Relaxed structures: LaSnSbO6

The Sn and Sb atoms of LaSnSbO6 were arranged in different patterns on the sites that they share. All patterns used one cell of 18 atoms with 4 of these sites, and the atoms and the lattice relaxed.

LaSnSbO6 (P312), relaxed in HSE06 (VASP):
{"group": "P312", "cell": {"a": 5.336, "c": 5.199}, "sites": [["La", "1c", "1/3", "2/3", 0], ["O", "6l", 0.3438, 0.0388, 0.7133], ["Sb", "1f", "2/3", "1/3", 0.5], ["Sn", "1b", 0, 0, 0.5]]}

LaSnSbO6 (P312), relaxed in PBEsol (VASP):
{"group": "P312", "cell": {"a": 5.349, "c": 5.171}, "sites": [["La", "1a", 0, 0, 0], ["O", "6l", 0.3708, 0.0102, 0.2826], ["Sb", "1f", "2/3", "1/3", 0.5], ["Sn", "1d", "1/3", "2/3", 0.5]]}

LaSnSbO6 (P312), relaxed in TM (VASP):
{"group": "P312", "cell": {"a": 5.355, "c": 5.196}, "sites": [["La", "1a", 0, 0, 0], ["O", "6l", 0.3727, 0.0112, 0.2826], ["Sb", "1f", "2/3", "1/3", 0.5], ["Sn", "1d", "1/3", "2/3", 0.5]]}

LaSnSbO6 (P-31c), relaxed in PBEsol (VASP):
{"group": "P-31c", "cell": {"a": 5.349, "c": 10.34}, "sites": [["La", "2b", 0, 0, 0], ["O", "12i", 0.0104, 0.3709, 0.6413], ["Sb", "2d", "1/3", "2/3", 0.75], ["Sn", "2c", "1/3", "2/3", 0.25]]}

LaSnSbO6 (P-31c), relaxed in r2SCAN (VASP):
{"group": "P-31c", "cell": {"a": 5.348, "c": 10.394}, "sites": [["La", "2b", 0, 0, 0], ["O", "12i", 0.011, 0.3729, 0.6427], ["Sb", "2d", "1/3", "2/3", 0.75], ["Sn", "2c", "1/3", "2/3", 0.25]]}

LaSnSbO6 (P-31c), relaxed in TM (VASP):
{"group": "P-31c", "cell": {"a": 5.355, "c": 10.393}, "sites": [["La", "2b", 0, 0, 0], ["O", "12i", 0.0113, 0.3729, 0.6413], ["Sb", "2d", "1/3", "2/3", 0.75], ["Sn", "2c", "1/3", "2/3", 0.25]]}

LaSnSbO6 (P-31m), relaxed in PBEsol (VASP):
{"group": "P-31m", "cell": {"a": 5.347, "c": 10.489}, "sites": [["La", "2e", 0, 0, 0.2308], ["O", "6k", 0, 0.361, 0.8892], ["O", "6k", 0, 0.3732, 0.3948], ["Sb", "2d", "1/3", "2/3", 0.5], ["Sn", "2c", "1/3", "2/3", 0]]}

LaSnSbO6 (P-31m), relaxed in TM (VASP):
{"group": "P-31m", "cell": {"a": 5.349, "c": 10.549}, "sites": [["La", "2e", 0, 0, 0.2314], ["O", "6k", 0, 0.3627, 0.8886], ["O", "6k", 0, 0.3743, 0.3953], ["Sb", "2d", "1/3", "2/3", 0.5], ["Sn", "2c", "1/3", "2/3", 0]]}
